Relaxed structures: Ni(111) on LiTaO3(11−20) (lithium niobate structure)

The metal film is strained to fit the substrate, and the learned potential PET-MAD placed it. DFT then relaxed the substrate's upper half and the film's two nearest planes, with the rest of the film rigid.

The substrate's slab alone (16 Li, 48 O and 16 Ta atoms), relaxed in r2SCAN+rVV10:
80
Lattice="-7.4793 0 0 -0.9627 -10.8698 0 0 0 28.8954" pbc="T T F"
Li -7.184 -6.953 5.5
Li -6.702 -1.518 5.5
O -6.428 -10.723 5.868
O -5.947 -5.289 5.868
O -8.168 -8.505 6.185
O -7.687 -3.07 6.185
O -1.054 -5.984 6.548
O -0.573 -0.549 6.548
Ta -7.628 -10.15 7.097
O -3.704 -7.388 7.128
Ta -7.146 -4.715 7.097
O -3.223 -1.953 7.128
Li -4.516 -5.701 7.16
Li -4.035 -0.266 7.16
Ta -1.928 -7.529 7.436
Ta -1.447 -2.094 7.436
O -1.874 -9.339 8.319
O -6.279 -6.158 8.332
O -1.393 -3.904 8.319
O -5.798 -0.723 8.332
Li -5.259 -7.844 8.436
Li -4.778 -2.409 8.436
O -6.71 -9.068 8.541
O -6.229 -3.633 8.541
O -1.607 -6.696 9.078
O -1.125 -1.261 9.078
O -4.372 -10.392 9.152
O -3.891 -4.957 9.152
Ta -6.298 -10.577 9.916
Ta -2.632 -10.341 9.919
Ta -5.816 -5.142 9.916
Ta -2.151 -4.906 9.919
Li -8.123 -8.188 9.97
Li -7.641 -2.754 9.97
O -8.1 -10.352 10.551
O -7.619 -4.917 10.551
O -2.759 -8.691 10.812
O -2.277 -3.256 10.812
O -5.422 -6.736 10.867
O -4.954 -1.302 10.868
O -5.62 -9.477 11.46
O -2.563 -5.926 11.547
O -5.142 -4.045 11.461
O -2.086 -0.494 11.546
O -7.858 -7.651 11.817
O -7.384 -2.228 11.82
Ta -6.047 -7.919 12.44
Li -4.325 -5.555 12.431
Li -7.928 -5.452 12.367
Li -7.45 -0.025 12.366
Ta -2.315 -7.622 12.489
Ta -5.571 -2.49 12.452
Ta -1.84 -2.188 12.483
Li -3.826 -0.095 12.473
O -4.139 -7.609 13.094
O -3.662 -2.192 13.098
O -1.918 -9.42 13.292
O -6.285 -6.014 13.29
O -1.446 -3.996 13.297
O -5.814 -0.591 13.291
O -1.177 -1.249 14.042
O -6.46 -8.738 14.101
O -1.65 -6.686 14.053
O -5.999 -3.307 14.11
O -4.413 -10.468 14.643
O -3.936 -5.033 14.746
Ta -6.363 -10.743 14.943
Ta -2.461 -10.17 14.902
Ta -1.979 -4.737 14.911
Ta -5.892 -5.318 14.957
Li -4.445 -7.981 15.178
Li -7.943 -7.918 15.197
Li -7.579 -2.53 15.185
Li -3.925 -2.516 15.196
O -8.126 -10.281 15.644
O -7.648 -4.86 15.666
O -2.801 -8.679 15.837
O -2.253 -3.206 15.819
O -5.737 -6.812 15.928
O -5.183 -1.327 15.955

The substrate's slab alone (16 Li, 48 O and 16 Ta atoms), relaxed in r2SCAN+rVV10:
80
Lattice="-7.4793 0 0 -0.9627 -10.8698 0 0 0 28.8954" pbc="T T F"
Li -7.184 -6.953 5.5
Li -6.702 -1.518 5.5
O -6.428 -10.723 5.868
O -5.947 -5.289 5.868
O -8.168 -8.505 6.185
O -7.687 -3.07 6.185
O -1.054 -5.984 6.548
O -0.573 -0.549 6.548
Ta -7.628 -10.15 7.097
O -3.704 -7.388 7.128
Ta -7.146 -4.715 7.097
O -3.223 -1.953 7.128
Li -4.516 -5.701 7.16
Li -4.035 -0.266 7.16
Ta -1.928 -7.529 7.436
Ta -1.447 -2.094 7.436
O -1.874 -9.339 8.319
O -6.279 -6.158 8.332
O -1.393 -3.904 8.319
O -5.798 -0.723 8.332
Li -5.259 -7.844 8.436
Li -4.778 -2.409 8.436
O -6.71 -9.068 8.541
O -6.229 -3.633 8.541
O -1.607 -6.696 9.078
O -1.125 -1.261 9.078
O -4.372 -10.392 9.152
O -3.891 -4.957 9.152
Ta -6.298 -10.577 9.916
Ta -2.632 -10.341 9.919
Ta -5.816 -5.142 9.916
Ta -2.151 -4.906 9.919
Li -8.123 -8.188 9.97
Li -7.641 -2.754 9.97
O -8.1 -10.352 10.551
O -7.619 -4.917 10.551
O -2.759 -8.691 10.812
O -2.277 -3.256 10.812
O -5.43 -6.703 10.91
O -4.948 -1.268 10.91
O -5.645 -9.456 11.466
O -2.598 -5.939 11.518
O -5.164 -4.021 11.466
O -2.116 -0.504 11.518
O -7.846 -7.616 11.838
O -7.364 -2.181 11.838
Li -4.378 -5.607 12.311
Li -3.897 -0.172 12.311
Li -7.874 -5.468 12.387
Li -7.392 -0.034 12.387
Ta -6.055 -7.939 12.514
Ta -2.318 -7.625 12.47
Ta -5.573 -2.504 12.514
Ta -1.837 -2.19 12.47
O -4.128 -7.67 13.118
O -3.647 -2.235 13.118
O -1.87 -9.419 13.286
O -6.179 -6.014 13.347
O -1.389 -3.984 13.286
O -5.698 -0.58 13.347
O -1.703 -6.611 13.993
O -1.221 -1.176 13.993
O -6.551 -8.743 14.15
O -6.07 -3.308 14.15
O -4.336 -10.208 14.922
Ta -2.371 -10.136 14.926
O -3.855 -4.773 14.922
Ta -1.889 -4.701 14.926
Ta -6.289 -10.748 15.025
Ta -5.808 -5.313 15.025
Li -8.12 -7.683 15.246
Li -7.639 -2.248 15.246
Li -4.202 -8.035 15.277
Li -3.721 -2.6 15.277
O -8.108 -10.636 15.699
O -7.627 -5.201 15.699
O -2.366 -8.564 15.828
O -1.885 -3.129 15.828
O -5.394 -6.775 15.952
O -4.913 -1.34 15.952

The strained film alone (60 Ni atoms), relaxed in r2SCAN+rVV10:
60
Lattice="-7.4793 0 0 -0.9627 -10.8698 0 0 0 28.8954" pbc="T T F"
Ni -7.354 -9.989 18.303
Ni -4.861 -9.989 18.303
Ni -2.368 -9.989 18.303
Ni -6.164 -7.815 18.303
Ni -3.671 -7.815 18.303
Ni -1.178 -7.815 18.303
Ni -7.467 -5.641 18.303
Ni -4.974 -5.641 18.303
Ni -2.481 -5.641 18.303
Ni -6.277 -3.467 18.303
Ni -3.784 -3.467 18.303
Ni -1.291 -3.467 18.303
Ni -7.581 -1.293 18.303
Ni -5.088 -1.293 18.303
Ni -2.595 -1.293 18.303
Ni -6.106 -9.255 20.26
Ni -3.613 -9.255 20.26
Ni -1.12 -9.255 20.26
Ni -7.409 -7.081 20.26
Ni -4.916 -7.081 20.26
Ni -2.423 -7.081 20.26
Ni -6.219 -4.907 20.26
Ni -3.726 -4.907 20.26
Ni -1.233 -4.907 20.26
Ni -7.523 -2.733 20.26
Ni -5.03 -2.733 20.26
Ni -2.536 -2.733 20.26
Ni -6.333 -0.559 20.26
Ni -3.84 -0.559 20.26
Ni -1.347 -0.559 20.26
Ni -6.048 -10.692 22.226
Ni -3.555 -10.692 22.226
Ni -1.062 -10.692 22.226
Ni -7.352 -8.518 22.226
Ni -4.859 -8.518 22.226
Ni -2.365 -8.518 22.226
Ni -6.162 -6.345 22.226
Ni -3.669 -6.345 22.226
Ni -1.176 -6.345 22.226
Ni -7.465 -4.17 22.226
Ni -4.972 -4.17 22.226
Ni -2.479 -4.17 22.226
Ni -6.275 -1.997 22.226
Ni -3.782 -1.997 22.226
Ni -1.289 -1.997 22.226
Ni -7.314 -9.968 24.228
Ni -4.821 -9.968 24.228
Ni -2.328 -9.968 24.228
Ni -6.124 -7.794 24.228
Ni -3.631 -7.794 24.228
Ni -1.138 -7.794 24.228
Ni -7.427 -5.62 24.228
Ni -4.934 -5.62 24.228
Ni -2.441 -5.62 24.228
Ni -6.237 -3.446 24.228
Ni -3.744 -3.446 24.228
Ni -1.251 -3.446 24.228
Ni -7.541 -1.272 24.228
Ni -5.048 -1.272 24.228
Ni -2.555 -1.272 24.228
